Relaxed structures from a DFT study of the reaction O-H* + O-ZrCl3* → (O)2ZrCl2* + HCl (later ligand exchange; following O-H* + ZrCl4 → O-ZrCl3* + HCl; the grafted Zr is bonded to one O and one OH of the surface) on amorphous InGaZnO4 with 6.9 OH per nm²

They can include metastable forms and reference structures, such as a clean host or a free molecule. Learned potentials proposed many of the starting structures, and made any amorphous part.

A slab (Cl2Ga12H12In12O55Zn12Zr), relaxed in r2SCAN+rVV10 with the first 49 atoms held:
106
Lattice="10.829 0 0 0.3179 10.7511 0 0 0 27.5" pbc="T T F"
H 6.159 1.301 6.038
H 9.985 6.903 6
O 6.706 1.677 6.732
H 1.832 8.44 6.737
O 10.09 6.826 6.95
O 8.868 9.608 7.05
H 6.772 5.285 7.134
O 2.513 8.651 7.381
H 3.297 10.146 7.561
Zn 3.717 7.121 7.902
Zn 6.086 3.032 8.03
O 6.423 4.947 7.963
O 2.601 5.678 8.016
In 7.698 0.346 8.124
Zn 0.766 6.134 8.088
Ga 9.493 8.29 8.071
O 3.888 10.652 8.162
O 5.386 7.717 8.442
O 4.489 2.702 9.114
O 0.259 7.92 9.051
O 1.716 3.176 9.243
Zn 1.709 9.127 9.236
Ga 4.83 9.322 9.173
O 7.258 2.042 9.269
In 2.622 1.39 9.402
H 9.552 5.044 9.396
O 10.501 5.272 9.447
O 8.415 7.617 9.45
O 6.345 10.305 9.376
In 3.377 4.463 9.578
In 6.727 6.307 9.645
O 9.246 10.39 9.787
O 0.994 0.127 9.881
O 3.435 8.628 10.243
In 5.629 1.426 10.6
O 8.09 4.944 10.619
O 4.987 5.459 10.582
Ga 10.218 0.599 10.681
O 9.913 2.411 10.734
Zn 8.079 2.971 10.749
In 10.23 7.105 10.838
In 7.68 9.351 10.783
In 0.573 3.853 10.89
O 3.678 0.929 11.12
O 2.184 5.177 11.183
Zn 4.381 7.154 11.381
O 6.286 7.765 11.385
O 6.467 2.804 11.964
Zn 2.419 8.978 11.968
O 0.576 8.505 11.84
O 6.604 0.095 11.963
O 1.529 2.368 12.235
O 10.399 5.51 12.202
Zn 5.687 4.593 12.286
O 8.774 8.3 12.42
O 10.002 0.35 12.55
Ga 8.688 4.924 12.49
Ga 2.914 1.238 12.845
O 3.285 7.356 12.892
Ga 10.279 9.311 13.035
Ga 7.114 7.544 13.078
O 7.183 5.717 13.201
O 8.923 3.274 13.333
In 2.276 5.471 13.265
O 2.979 10.179 13.303
In 6.508 1.315 13.576
In 10.781 2.226 13.607
O 4.232 4.655 13.628
O 4.413 1.724 13.863
O 5.965 8.497 14.117
Zn 4.077 8.61 14.17
O 0.993 4.13 14.551
Ga 4.761 3.327 14.737
O 1.224 6.727 14.694
O 1.573 1.369 14.757
O 10.778 9.566 14.784
O 6.583 3.012 14.943
O 7.239 0.055 15.045
Zn 1.831 10.239 14.971
Ga 8.376 3.409 15.201
H 1.774 7.356 15.201
Zn 9.09 0.182 15.356
O 9.138 5.085 15.4
O 8.303 8.077 15.524
O 9.636 2.043 15.584
Ga 6.845 9.198 15.601
Ga 0.18 5.532 15.713
O 2.889 8.787 15.728
In 1.709 2.862 16.191
O 3.805 3.308 16.338
Ga 8.445 6.476 16.451
Zn 10.149 8.625 16.458
H 3.475 8.959 16.483
O 10.232 6.82 16.942
O 5.619 9.194 16.926
H 4.292 2.942 17.085
O 1.148 4.699 17.104
O 9.873 10.361 17.227
O 6.928 6.338 17.386
H 5.771 8.398 17.456
O 0.887 1.798 17.72
Cl 8.09 3.246 17.778
Zr 9.887 1.406 17.911
H 0.83 4.831 18.001
H 6.906 5.573 17.97
Cl 9.598 1.192 20.265
